Relaxed structures: CdPb on amorphous HfO2

The learned potential PET-MAD made the oxide and the electrode by melting and quenching. DFT then relaxed the atoms toward forces of 0.1 eV/Å.

A periodic stack of oxide and electrode (Cd24Hf42O84Pb23), relaxed in r2SCAN:
173
Lattice="10.5 0 0 0 10.5 0 0 0 27.4346" pbc="T T T"
O 6.398 4.412 0.004
O 7.018 0.406 0.069
O 9.88 10.239 0.115
Hf 2.927 1.492 0.183
O 4.014 3.292 0.206
O 4.463 8.019 0.44
O 8.573 2.913 0.52
Hf 6.6 2.346 0.717
Hf 6.048 6.422 0.677
Hf 5.427 9.805 0.652
O 10.183 4.889 0.768
O 7.072 8.418 0.975
O 9.842 7.725 1.19
O 4.125 5.816 1.291
Hf 0.02 2.974 1.436
O 2.073 0.217 1.53
O 4.844 1.178 1.528
O 7.842 5.853 1.507
O 1.859 7.954 1.694
O 2.1 2.753 1.838
Hf 0.338 9.496 1.797
Hf 0.596 6.215 1.955
O 5.808 3.575 2.204
Hf 3.827 4.017 2.26
O 10.32 1.26 2.545
Hf 3.778 7.59 2.496
Hf 8.115 7.634 2.583
O 4.733 9.447 2.596
O 7.135 1.64 2.732
O 5.884 6.978 2.77
O 8.994 9.498 2.778
O 0.225 4.184 3.085
O 2.374 5.861 3.141
Hf 1.996 1.078 3.519
O 9.775 6.665 3.522
Hf 5.231 0.748 3.599
Hf 8.653 0.715 3.815
O 3.609 2.453 3.76
Hf 6.878 3.552 3.937
O 1.012 9.702 3.859
O 4.847 4.739 4.05
O 6.808 10.305 4.438
O 8.725 2.731 4.464
O 3.899 7.513 4.531
O 7.602 7.776 4.548
O 3.583 0.182 4.719
Hf 0.094 3.493 4.937
O 7.417 5.261 4.908
Hf 5.746 6.532 4.946
O 0.946 1.716 5.025
O 5.778 2.41 5.052
Hf 2.504 6.173 5.186
O 2.077 4.203 5.324
Hf 9.166 6.491 5.455
Hf 4.003 3.489 5.63
O 0.883 7.259 5.571
O 9.148 10.41 5.584
Hf 0.376 9.255 5.762
Hf 7.291 9.188 6.13
O 9.946 4.852 6.201
O 4.158 5.475 6.269
O 6.207 7.559 6.562
O 9.176 8.129 6.598
Hf 3.682 0.167 6.755
O 1.855 9.817 6.856
O 5.624 10.195 6.859
O 3.597 2.083 6.959
Pb 7.148 3.601 8.388
Cd 6.623 0.607 8.785
Cd 9.355 1.509 8.977
Cd 10.274 4.239 9.069
Pb 4.275 6.713 9.067
Pb 0.715 7.12 9.657
Pb 8.561 9.15 10.011
Pb 1.704 1.721 10.15
Pb 3.96 9.991 10.071
Pb 7.976 6.122 10.155
Pb 4.825 2.641 10.34
Cd 2.467 4.58 10.416
Cd 8.038 3.248 11.309
Cd 6.026 8.031 11.402
Cd 4.903 5.38 11.828
Cd 2.996 7.534 11.757
Cd 6.337 0.405 11.88
Pb 9.4 0.77 12.272
Pb 10.434 4.928 12.356
Cd 0.203 8.002 12.427
Pb 2.113 10.468 12.82
Cd 7.475 5.954 13.251
Cd 2.772 3.205 13.363
Pb 5.827 2.974 13.57
Cd 4.762 9.235 13.677
Cd 7.303 0.082 14.67
Cd 0.507 1.843 14.794
Cd 10.038 9.458 14.77
Cd 9.644 6.56 15.014
Pb 8.562 3.423 15.213
Cd 4.327 1.188 15.393
Cd 1.191 4.549 15.542
Pb 5.751 6.348 15.643
Pb 2.287 7.36 15.56
Cd 4.906 8.984 16.486
Pb 1.853 10.233 16.731
Pb 8.093 8.44 16.954
Pb 7.054 1.335 17.348
Pb 2.616 2.685 17.346
Cd 5.543 3.733 17.439
Cd 3.366 5.51 17.528
Pb 8.129 5.268 17.585
Pb 10.075 1.791 17.909
Cd 0.313 6.765 17.905
Pb 2.866 8.143 18.926
Cd 5.744 9.707 18.945
Pb 10.329 9.418 19.236
O 10.324 5.915 20.247
O 2.832 0.572 20.463
O 7.021 4.221 20.514
Hf 8.332 5.681 20.858
O 7.524 7.446 20.914
Hf 1.288 1.678 21.067
O 5.579 9.716 21.165
O 1.775 3.567 21.262
O 9.998 1.417 21.759
Hf 0.958 5.399 21.81
Hf 4.139 0.401 21.896
O 4.586 2.457 21.909
Hf 6.228 3.636 22.187
O 3.03 5.59 22.276
Hf 6.922 8.679 22.332
O 9.571 4.976 22.395
O 8.934 9.407 22.402
O 3.016 9.223 22.72
O 2.303 1.478 22.923
O 7.194 5.324 22.861
O 7.683 2.576 22.985
O 0.982 7.193 22.991
Hf 3.061 3.509 23.136
Hf 8.822 0.799 23.217
O 6.858 0.054 23.34
Hf 3.183 7.274 23.388
O 5.309 7.499 23.363
O 1.17 4.205 23.715
O 4.953 4.228 23.812
Hf 10.015 8.339 23.809
O 8.021 7.624 23.874
Hf 8.9 4.001 23.986
O 4.441 0.513 24.051
O 0.38 10.218 24.189
Hf 2.617 10.305 24.465
O 9.68 2.219 24.584
Hf 6.622 6.428 24.588
O 2.72 5.905 24.955
Hf 6.129 0.341 25.247
O 3.064 3.191 25.244
O 7.379 4.543 25.21
O 2.87 8.415 25.231
O 8.49 0.017 25.299
O 9.889 4.837 25.585
Hf 1.386 4.426 25.744
O 9.874 8.108 25.72
Hf 10.359 0.871 25.949
Hf 4.997 3.905 25.86
O 6.346 8.991 25.933
O 6.095 2.259 26.001
O 5.026 6.075 26.107
O 1.827 0.518 26.162
O 7.589 6.753 26.496
O 4.308 0.226 26.645
Hf 3.184 6.952 26.635
Hf 8.328 8.889 26.722
O 0.821 2.623 26.958
Hf 8.449 4.93 27.129
O 1.794 5.737 27.333

A periodic stack of oxide and electrode (Cd24Hf42O84Pb23), relaxed in r2SCAN:
173
Lattice="10.5 0 0 0 10.5 0 0 0 27.3941" pbc="T T T"
O 5.264 3.548 0.136
Hf 0.758 3.973 0.072
O 0.53 8.961 0.137
O 6.674 5.532 0.429
Hf 0.96 0.395 0.544
O 9.168 7.162 0.515
O 9.212 0.344 0.639
Hf 4.516 5.491 0.631
O 2.95 7.194 0.618
O 7.221 8.998 0.596
Hf 7.594 3.748 0.976
Hf 0.831 7.082 0.97
Hf 3.634 2.574 1.107
O 5.307 1.087 1.209
Hf 7.332 7.198 1.375
O 1.663 2.881 1.664
O 9.476 3.096 1.848
O 0.585 5.249 1.816
O 2.264 9.723 1.838
Hf 3.948 8.691 1.916
O 5.309 7.043 2.09
O 3.989 4.416 2.239
O 0.469 0.612 2.513
Hf 9.011 1.054 2.599
O 7.283 2.367 2.562
O 0.085 7.916 2.719
O 7.12 4.949 2.839
O 3.87 2.022 3.064
Hf 5.731 1.165 3.235
O 7.469 10.395 3.198
Hf 0.49 3.701 3.257
O 7.887 7.496 3.297
O 4.745 9.857 3.294
Hf 1.116 9.457 3.621
O 2.96 8.038 3.678
Hf 3.575 3.781 4.175
O 1.9 5.057 4.187
Hf 6.126 6.345 4.195
O 9.466 2.344 4.284
O 9.573 4.904 4.258
Hf 9.683 6.894 4.306
Hf 7.79 3.712 4.397
O 1.765 2.626 4.521
O 9.689 10.239 4.508
O 5.745 2.917 4.559
O 4.349 5.646 4.761
Hf 7.653 9.29 4.978
O 2.346 10.367 4.958
O 0.817 7.771 5.108
O 5.931 8.174 5.07
Hf 2.561 6.757 5.182
O 5.982 0.357 5.26
Hf 4.247 9.487 5.338
O 7.125 5.267 5.469
O 8.641 7.707 5.721
Hf 9.343 1.203 6.027
Hf 2.296 1.529 6.091
O 3.79 2.98 6.123
O 7.692 2.472 6.184
Hf 5.598 1.991 6.422
O 3.538 7.992 6.375
O 4.037 0.538 6.749
O 8.165 10.263 6.674
O 0.539 1.456 6.966
Pb 8.386 6.031 7.851
Pb 1.023 5.926 8.128
Pb 5.599 7.362 8.681
Cd 7.563 9.727 8.864
Pb 4.322 3.884 9.149
Cd 2.818 7.731 9.531
Pb 4.957 0.641 9.588
Cd 10.27 8.431 9.606
Pb 7.772 3.067 9.687
Cd 9.625 0.75 10.361
Cd 9.976 5.132 10.535
Cd 1.649 9.962 11.229
Cd 2.243 4.85 11.296
Cd 5.031 6.074 11.303
Pb 7.728 7.949 11.416
Cd 2.819 1.954 11.569
Pb 5.636 3.036 11.94
Pb 4.43 9.021 12.095
Cd 7.04 0.364 12.188
Cd 8.113 4.789 12.61
Pb 0.427 7.431 12.571
Pb 0.111 2.993 12.816
Pb 9.794 10.363 13.541
Cd 3.08 6.404 13.586
Cd 5.681 5.303 14.048
Cd 2.998 3.475 14.239
Cd 7.763 2.429 14.317
Pb 4.413 0.855 14.483
Cd 2.197 9.161 14.47
Pb 8.174 7.307 14.585
Cd 5.046 7.93 15.303
Cd 7.127 10.179 15.332
Pb 0.543 4.924 15.507
Cd 1.667 1.276 16.057
Cd 5.374 3.164 16.293
Cd 3.578 5.388 16.547
Pb 9.92 9.776 16.779
Pb 8.486 3.63 16.92
Cd 1.596 7.43 16.854
Cd 6.358 5.699 16.973
Pb 3.482 9.562 17.356
Pb 9.224 6.81 17.585
Pb 6.489 8.581 17.936
Pb 6.892 1.15 18.034
Pb 1.475 3.4 18.009
Cd 3.98 1.921 18.495
Pb 9.761 1.534 19.034
O 1.301 10.326 20.445
O 3.434 4.97 20.61
O 0.564 6.508 20.736
O 4.047 1.404 20.812
Hf 1.567 4.758 20.945
O 9.082 8.352 20.941
Hf 0.631 8.614 21.259
O 1.329 2.726 21.479
O 4.843 7.361 21.597
Hf 2.337 0.945 21.737
O 6.093 3.474 21.702
Hf 5.045 5.355 21.686
O 7.756 1.104 21.776
O 9.595 4.326 22.043
Hf 5.758 1.418 22.092
O 6.034 9.83 22.058
Hf 9.208 6.451 22.234
Hf 8.19 9.649 22.201
O 7.112 5.701 22.32
O 2.324 9.164 22.486
Hf 4.394 8.895 22.691
O 10.166 9.872 22.793
O 1.821 4.809 22.976
O 0.244 7.465 22.988
Hf 7.722 3.765 23.052
O 4.036 0.589 23.214
O 7.787 7.951 23.244
Hf 0.516 3.237 23.42
O 4.486 5.464 23.52
O 1.603 1.507 23.713
O 6.517 2.174 23.859
O 8.948 5.562 24.071
O 9.196 2.629 24.197
Hf 6.507 6.657 24.274
O 5.034 8.198 24.448
Hf 0.779 8.923 24.353
O 6.744 4.572 24.749
O 3.827 3.156 24.921
Hf 2.822 5.09 24.854
O 2.231 7.097 24.893
Hf 3.12 1.154 25.068
O 1.117 3.926 25.22
O 2.575 9.658 25.277
O 9.925 7.893 25.383
Hf 5.731 2.997 25.532
O 10.315 10.413 25.572
O 5.053 0.99 25.742
O 7.754 10.374 25.782
Hf 9.071 1.526 25.891
O 7.474 7.182 25.902
Hf 9.192 6.035 25.966
O 4.483 6.123 26.033
Hf 3.628 8.002 25.991
O 0.613 5.947 26.724
Hf 9.026 9.063 26.769
O 0.185 2.088 26.913
O 7.325 2.208 26.871
O 9.054 4.294 27.012
Hf 6.154 0.072 27.113
O 2.696 1.274 27.13
O 2.829 4.372 27.207
O 4.651 9.163 27.388

A periodic stack of oxide and electrode (Cd24Hf42O84Pb23), relaxed in r2SCAN:
173
Lattice="10.5 0 0 0 10.5 0 0 0 27.4594" pbc="T T T"
Hf 8.026 9.537 0.221
Hf 5.216 6.888 0.38
O 9.502 8.112 0.495
O 1.51 0.388 0.574
O 4.101 0.402 0.696
O 1.046 5.343 0.911
O 6.72 0.88 1.141
O 1.551 8.077 1.138
O 6.475 8.603 1.067
O 4.73 3.277 1.335
O 6.642 5.712 1.419
O 9.131 4.947 1.547
O 3.575 5.851 1.49
O 4.006 8.434 1.457
O 10.04 2.311 1.668
O 2.226 3.179 1.664
O 9.142 10.203 1.872
Hf 2.355 1.12 2.334
Hf 5.323 9.997 2.274
Hf 0.344 4.094 2.367
Hf 10.319 8.56 2.513
Hf 8.204 1.505 2.553
Hf 3.816 4.178 2.85
O 7.338 3.274 2.901
Hf 3.095 7.371 2.981
Hf 7.777 5.274 3.131
O 1.369 9.981 3.092
O 4.029 0.74 3.189
O 8.853 7.19 3.203
O 1.081 7.04 3.409
O 6.875 0.116 3.545
O 1.889 4.578 3.792
O 4.48 5.89 3.767
O 4.605 8.751 3.815
O 1.541 1.929 4.015
O 9.529 4.297 4.02
O 9.066 1.33 4.45
O 9.862 9.182 4.491
O 4.187 3.187 4.578
Hf 0.667 0.2 4.927
O 7.136 6.142 4.884
O 2.881 7.444 5.1
Hf 8.611 7.607 5.207
Hf 1.3 6.093 5.261
Hf 7.305 0.319 5.444
Hf 2.132 3.148 5.687
Hf 9.388 3.071 5.7
Hf 4.029 9.245 5.668
Hf 4.731 6.027 5.809
O 2.209 10.028 5.892
O 5.344 0.392 5.956
O 7.311 2.277 6.072
O 0.511 4.307 6.121
O 0.383 1.823 6.234
Hf 5.178 2.612 6.201
O 2.917 5.125 6.17
O 10.195 6.914 6.156
O 7.721 9.072 6.173
O 4.906 7.79 6.678
O 5.572 4.476 6.755
O 3.398 2.382 6.983
Cd 7.812 4.535 8.022
Cd 10.148 6.44 8.54
Cd 9.259 1.996 8.705
Pb 7.095 7.003 9.634
Pb 1.176 0.59 9.764
Pb 3.521 4.981 9.881
Pb 4.928 9.475 9.926
Pb 8.389 9.826 10.027
Pb 2.07 8.053 10.091
Pb 6.709 2.066 10.172
Pb 0.511 3.938 10.159
Pb 3.763 1.909 10.598
Pb 8.076 4.625 11.313
Cd 9.748 7.266 11.269
Cd 4.689 7.047 11.752
Cd 8.856 1.649 12.16
Cd 0.39 9.69 12.248
Cd 5.308 4.302 12.341
Cd 1.199 2.15 12.502
Pb 1.821 5.625 12.522
Cd 6.441 9.371 12.579
Cd 3.352 9.968 12.728
Cd 4.116 2.151 13.708
Cd 9.487 5.694 13.744
Cd 8.851 8.607 14.096
Cd 9.94 1.02 14.737
Pb 6.496 6.785 14.724
Pb 6.91 0.701 14.89
Cd 3.745 7.906 14.903
Cd 1.31 9.338 14.919
Cd 1.729 2.886 15.089
Cd 6.373 3.631 15.166
Cd 3.872 4.997 15.287
Cd 1.301 6.192 15.707
Pb 9.345 3.782 16.031
Pb 3.914 0.599 16.384
Pb 9.231 7.144 16.845
Pb 5.706 8.652 17.213
Pb 8.56 10.154 17.276
Pb 0.971 0.84 17.357
Pb 2.031 8.292 17.633
Cd 4.598 3.305 17.654
Cd 6.725 5.56 17.654
Pb 1.79 4.061 17.812
Pb 7.316 2.44 18.113
Cd 4.034 6.21 18.156
Pb 9.426 4.721 18.948
O 10.453 8.079 20.502
O 0.921 1.465 20.873
O 2.766 9.888 21.026
O 4.735 0.952 21.177
Hf 0.727 9.72 21.178
O 3.562 3.446 21.26
O 6.579 8.732 21.328
O 8.342 6.069 21.534
O 9.424 0.116 21.573
Hf 2.778 1.518 21.559
O 9.722 3.544 21.559
O 4.497 7.137 21.57
O 7.271 2.376 21.738
O 5.93 4.722 21.744
Hf 4.646 9.423 21.809
Hf 3.455 5.385 21.921
O 1.573 5.887 21.93
Hf 6.451 6.797 22.147
Hf 10.306 6.834 22.084
Hf 5.39 2.674 22.241
Hf 8.002 4.17 22.346
Hf 10.125 1.926 22.571
Hf 7.864 9.878 22.562
O 0.784 8.532 22.899
O 1.494 0.606 23.079
O 8.613 8.15 23.191
O 5.964 10.391 23.214
O 3.679 1.961 23.373
O 3.7 9.097 23.572
O 4.066 5.013 23.747
O 1.005 3.062 23.841
O 8.6 0.786 23.873
O 7.088 5.513 23.881
O 9.826 5.909 23.899
O 6.097 7.779 23.937
O 8.907 3.279 23.979
O 6.201 3.014 24.116
Hf 1.828 9.498 24.339
Hf 2.419 1.929 24.938
Hf 8.008 7.082 24.864
Hf 5.35 9.485 24.992
Hf 10.468 4.362 25.056
Hf 5.475 4.699 25.098
Hf 7.782 1.995 25.265
O 0.831 0.628 25.475
O 3.306 0.021 25.575
O 7.487 8.807 25.831
O 6.117 0.765 25.86
O 1.484 5.52 25.931
O 1.511 8.376 26.014
O 3.853 2.92 26.144
O 9.268 6.013 26.326
O 6.661 6.149 26.318
O 9.224 3.314 26.445
O 1.311 3.019 26.458
O 4.498 8.326 26.465
O 6.634 3.417 26.64
O 4.277 5.479 26.594
O 8.759 0.762 26.713
Hf 0.06 1.529 27.162
Hf 0.535 6.954 27.184
Hf 2.668 4.448 27.3
Hf 5.264 1.945 27.417
Hf 7.941 4.861 27.417
Hf 2.854 9.355 27.39
